Relaxed surfaces of Rb2Mo3SeO12 (P31c)

Miller indices refer to the conventional cell with roughly a = 7.3 Å, c = 12.1 Å. A slab's termination, or an adsorbate's site, needn't be the most stable one. Unless it was free, the lattice is the bulk crystal's, which may come from another functional.

A (0001) slab (6 Mo, 24 O, 4 Rb and 2 Se atoms), relaxed in r2SCAN with the first 9 atoms held:
36
Lattice="7.2979 0 0 -3.649 6.3202 0 0 0 27.3699" pbc="T T F"
O 0.024 1.553 12.649
Rb 3.649 2.107 12.601
O -2.316 5.523 12.649
O 2.292 5.565 12.649
Se 0 0 13.372
Rb 0 4.213 13.998
O 2.226 1.264 14.993
O 5.09 1.296 14.993
O 3.63 3.76 14.993
Rb 3.649 2.107 8.766
O -0.009 2.537 8.929
O 1.456 5.044 8.929
O -1.447 5.059 8.929
O 1.378 0.829 10.429
O 5.891 0.779 10.429
O 3.678 4.712 10.429
Mo -0.239 2.143 10.565
Mo 1.913 5.041 10.565
Mo -1.673 5.456 10.565
O 1.338 3.411 11.126
O -1.364 3.456 11.126
O 0.026 5.773 11.126
O 0.022 1.593 16.5
O -2.281 5.505 16.5
O 2.258 5.543 16.5
Mo 1.995 0.856 16.639
Mo 5.559 1.3 16.639
Mo 3.392 4.164 16.639
O 3.685 0.533 17.176
O 2.268 2.862 17.176
O 4.994 2.924 17.176
Rb 0 4.213 18.392
O 5.93 0.747 18.711
O 1.331 0.811 18.711
O 3.686 4.762 18.711
Se 0 0 19.398

A (10-10) slab (12 Mo, 48 O, 8 Rb and 4 Se atoms), relaxed in r2SCAN with the first 32 atoms held:
72
Lattice="7.2979 0 0 0 12.0958 0 0 0 30.1866" pbc="T T F"
O 7.279 7.003 12.533
Mo 7.034 8.644 12.948
Rb 3.649 6.008 12.987
Rb 3.649 10.658 12.987
O 0.031 2.445 13.5
O 0.024 10.706 13.541
O 2.226 0.955 13.83
O 5.09 0.955 13.797
Mo 5.572 2.596 13.792
Mo 1.99 2.596 14.249
O 1.332 4.659 14.296
O 5.941 4.659 14.338
O 1.364 8.493 14.27
O 5.903 8.493 14.323
O 3.679 3.164 14.545
Se 0 5.382 15.093
Se 0 11.43 15.093
O 3.679 9.211 15.642
O 5.941 10.706 15.849
O 1.364 2.445 15.916
O 5.903 2.445 15.863
Mo 1.99 8.644 15.938
O 1.332 10.706 15.891
O 2.226 7.003 16.357
O 5.09 7.003 16.39
Mo 5.572 8.644 16.395
O 0.024 4.659 16.646
O 0.031 8.493 16.686
Mo 7.034 2.596 17.239
Rb 3.649 4.61 17.2
Rb 3.649 12.056 17.2
O 7.279 0.955 17.653
O 5.435 9.244 7.642
Mo 5.594 9.085 9.305
O 0.296 9.54 9.278
Se 3.797 12.059 9.44
O 5.774 7.411 9.58
O 3.548 8.976 9.632
O 1.976 2.406 9.734
O 5.162 11.098 9.833
O 1.508 7.134 9.937
O 3.815 4.403 10.118
Mo 1.788 8.802 10.068
O 2.559 11.437 10.342
O 4.355 1.328 10.443
Rb 6.979 4.912 10.615
Mo 3.246 2.929 10.78
Rb 0.043 0.336 11.227
O 6.04 9.236 11.598
O 1.53 9.139 11.785
O 4.998 3.148 12.194
O 2.3 3.276 12.28
O 2.3 9.324 17.907
O 4.998 9.196 17.993
O 1.53 3.091 18.402
O 6.04 3.188 18.588
Rb 0.043 6.384 18.96
Mo 3.246 8.977 19.407
Rb 6.979 10.96 19.571
O 4.355 7.376 19.743
O 2.559 5.389 19.844
Mo 1.788 2.754 20.119
O 3.815 10.45 20.069
O 1.508 1.086 20.249
O 5.162 5.05 20.354
O 1.976 8.454 20.453
O 5.774 1.363 20.607
O 3.548 2.928 20.555
Se 3.797 6.011 20.747
Mo 5.594 3.037 20.881
O 0.296 3.492 20.908
O 5.435 3.196 22.545

A (10-12) slab (18 Mo, 72 O, 12 Rb and 6 Se atoms), relaxed in r2SCAN with the first 49 atoms held:
108
Lattice="7.2979 0 0 0 17.4954 0 0 0 30.3976" pbc="T T F"
O 7.279 15.054 12.32
Mo 7.034 8.607 12.389
O 2.292 2.29 12.918
O 4.981 2.26 12.947
Se 3.649 3.336 12.919
Se 0 12.084 12.919
O 1.441 5.393 13.193
O 5.875 5.37 13.216
O 1.334 17.194 13.329
O 5.933 17.232 13.293
O 0.024 10.462 13.469
O 5.933 8.05 13.708
O 1.334 8.087 13.672
Rb 3.649 10.028 13.818
Mo 7.034 15.889 13.792
O 3.68 6.638 14.065
Mo 1.923 6.531 14.376
O 1.364 14.829 14.597
O 5.903 14.791 14.634
Mo 5.639 6.201 14.692
Rb 0 2.246 14.827
O 2.226 12.291 14.963
O 5.09 12.268 14.986
O 0.03 6.38 15.306
Rb 3.649 17.254 15.274
O 2.254 4.93 15.699
O 5.013 4.892 15.735
O 0.024 16.887 15.692
O 3.63 2.607 15.859
Mo 1.99 13.729 15.859
O 3.679 14.335 16.065
O 2.292 7.563 16.243
O 4.981 7.593 16.214
Mo 5.572 13.399 16.175
Rb 0 9.472 16.284
O 0.031 13.083 16.268
O 3.63 10.487 16.689
Mo 3.385 4.041 16.759
Se 3.649 7.517 17.288
O 1.332 15.189 17.317
O 5.941 15.219 17.288
Se 0 16.265 17.288
O 2.226 0.803 17.585
O 5.09 0.827 17.563
O 4.983 12.627 17.699
O 2.284 12.665 17.662
O 3.673 5.895 17.839
O 4.983 3.521 18.042
O 2.284 3.483 18.078
O 3.947 3.136 8.192
O 5.245 10.066 8.792
O 2.328 9.718 8.919
O 5.342 12.741 9.073
O 1.877 4.326 9.407
Rb 0.026 14.58 9.522
Mo 3.102 3.121 9.66
O 0.264 11.309 9.698
Mo 5.428 11.278 9.95
O 2.212 1.626 10.121
Rb 2.589 6.985 10.157
O 4.922 1.856 10.28
Mo 1.837 10.637 10.266
O 5.774 16.761 10.518
O 3.59 11.35 10.631
O 1.524 16.574 10.681
Rb 6.9 4.124 10.988
O 3.779 4.025 11.274
O 5.969 9.545 11.337
Mo 5.583 0.703 11.417
O 1.519 9.361 11.446
O 0 7.185 11.46
O 0.019 1.272 11.608
Mo 1.894 0.362 11.729
O 5.983 12.166 11.805
O 3.66 0.121 11.941
O 1.395 12.138 11.936
Rb 3.667 13.905 12.438
Rb 0.102 5.487 18.072
Mo 3.389 11.324 18.165
O 0.005 2.084 18.506
Mo 5.527 1.947 18.766
O 5.216 10.235 18.814
Mo 1.974 1.613 19.076
O 2.358 10.217 19.065
Rb 3.558 15.579 19.131
O 6.154 7.699 19.279
O 3.682 1.829 19.662
O 1.833 7.558 19.702
Rb 7.287 12.717 19.701
O 5.827 0.171 19.941
O 1.37 0.33 20.095
Mo 5.618 9.113 20.116
O 3.764 12.366 20.052
Rb 3.542 5.038 20.524
O 5.947 2.87 20.736
O 1.328 3.051 20.666
O 0.309 15.514 20.746
O 4.09 8.513 20.793
O 0.12 9.441 20.802
Mo 1.896 8.797 20.905
Mo 6.842 16.996 21.243
O 5.317 10.797 21.511
Se 3.889 11.694 21.626
Se 0.026 2.816 21.727
O 2.599 10.573 21.698
O 0.125 1.159 22.227
O 1.863 7.907 22.338
O 5.747 16.459 22.421

A (11-22) slab (24 Mo, 96 O, 16 Rb and 8 Se atoms), relaxed in r2SCAN with the first 56 atoms held:
144
Lattice="12.6404 0 0 0 14.1269 0 0 0 28.38" pbc="T T F"
Mo 0.844 3.251 11.929
O 2.86 3.889 11.888
Se 6.32 6.493 11.91
Mo 5.476 10.314 11.929
O 3.461 10.952 11.888
Se 0 13.557 11.91
O 5.55 3.258 12.233
O 0.77 10.321 12.233
O 7.616 1.562 12.307
Rb 10.534 5.833 12.309
O 4.767 5.886 12.305
O 11.344 8.626 12.307
O 1.553 12.95 12.305
Rb 8.427 12.896 12.309
O 1.264 1.968 12.979
O 5.056 9.031 12.979
Mo 4.175 3.972 13.124
O 0.549 4.609 13.082
Mo 2.146 11.035 13.124
O 5.772 11.673 13.082
O 7.118 6.562 13.425
O 11.843 13.626 13.425
O 7.913 3.995 13.454
O 11.047 11.058 13.454
O 3.76 2.693 14.181
O 2.912 5.283 14.199
O 0.755 7.058 14.246
O 2.56 9.756 14.181
O 3.408 12.347 14.199
O 5.565 14.121 14.246
O 5.497 4.684 14.596
O 0.823 11.747 14.596
Rb 10.534 1.851 14.711
Rb 8.427 8.914 14.711
Se 6.32 1.315 15.035
Mo 1.301 5.101 14.996
O 9.18 5.774 15.012
Se 0 8.378 15.035
Mo 5.019 12.165 14.996
O 9.781 12.837 15.012
Mo 7.165 5.136 15.053
Mo 11.796 12.199 15.053
Rb 2.107 0.654 15.433
O 7.873 0.708 15.429
O 1.296 3.447 15.431
O 11.87 5.143 15.357
Rb 4.213 7.718 15.433
O 11.088 7.772 15.429
O 5.024 10.511 15.431
O 7.09 12.207 15.357
O 7.584 3.853 16.104
O 11.377 10.916 16.104
Mo 10.495 5.857 16.248
O 6.869 6.495 16.207
Mo 8.466 12.92 16.248
O 12.092 13.558 16.207
O 6.71 1.628 7.269
O 12.251 8.692 7.269
O 0.731 3.187 7.827
O 5.589 10.25 7.827
O 1.433 0.047 8.2
O 4.888 7.11 8.2
O 3.274 2.059 8.296
O 3.046 9.123 8.296
O 9.259 2.057 8.602
O 9.702 9.12 8.602
Mo 1.641 1.694 8.665
Se 0.018 4.591 8.68
Mo 4.679 8.757 8.665
Se 6.302 11.655 8.68
Mo 7.483 1.534 8.779
Mo 11.478 8.597 8.779
Rb 8.741 5.586 8.871
Rb 10.219 12.649 8.871
O 11.12 4.03 9.054
O 7.84 11.093 9.054
O 11.878 1.384 9.161
O 7.082 8.447 9.161
Rb 4.465 4.414 9.41
O 11.52 6.959 9.378
Rb 1.855 11.477 9.41
O 7.44 14.022 9.378
O 6.729 2.707 9.908
O 12.232 9.77 9.908
Mo 10.587 2.104 10.056
O 0.874 4.554 10.139
Mo 8.373 9.167 10.056
O 5.446 11.618 10.139
O 1.57 1.909 10.432
O 4.75 8.973 10.432
O 9.976 0.746 10.902
O 8.984 7.809 10.902
O 9.157 3.402 10.98
O 9.804 10.465 10.98
O 7.037 5.169 11.072
O 11.924 12.232 11.072
O 11.748 2.828 11.448
O 7.213 9.891 11.448
Mo 7.581 3.219 11.907
Mo 11.38 10.282 11.907
Rb 4.052 0.31 12.012
Rb 2.269 7.373 12.012
O 5.491 1.423 16.497
O 1.628 5.878 16.522
O 0.83 8.487 16.497
O 4.693 12.942 16.522
O 10.067 4.487 17.18
O 8.894 11.55 17.18
O 9.722 0.031 17.342
O 9.238 7.095 17.342
O 11.929 1.832 17.516
O 7.032 8.895 17.516
O 11.845 6.489 17.643
O 7.115 13.552 17.643
O 3.527 0.846 18.123
O 2.793 7.91 18.123
Rb 4.983 3.899 18.206
Rb 1.337 10.963 18.206
Mo 5.546 0.099 18.256
Se 12.374 3.285 18.319
Mo 7.675 6.933 18.297
Mo 0.774 7.163 18.256
Se 6.587 10.349 18.319
Mo 11.286 13.996 18.297
O 7.539 5.242 18.609
O 5.5 6.941 18.561
O 11.421 12.306 18.609
O 0.82 14.005 18.561
O 1.446 2.67 19.027
O 4.875 9.733 19.027
Rb 8.788 2.575 19.084
Rb 10.173 9.638 19.084
Mo 2.086 0.968 19.19
O 6.032 1.43 19.244
Mo 4.234 8.032 19.19
O 0.288 8.493 19.244
O 1.347 5.952 19.301
O 4.973 13.015 19.301
O 11.501 3.378 19.662
O 7.46 10.442 19.662
O 10.865 0.538 19.797
O 8.096 7.601 19.797
O 2.468 0.609 20.791
O 3.852 7.673 20.791
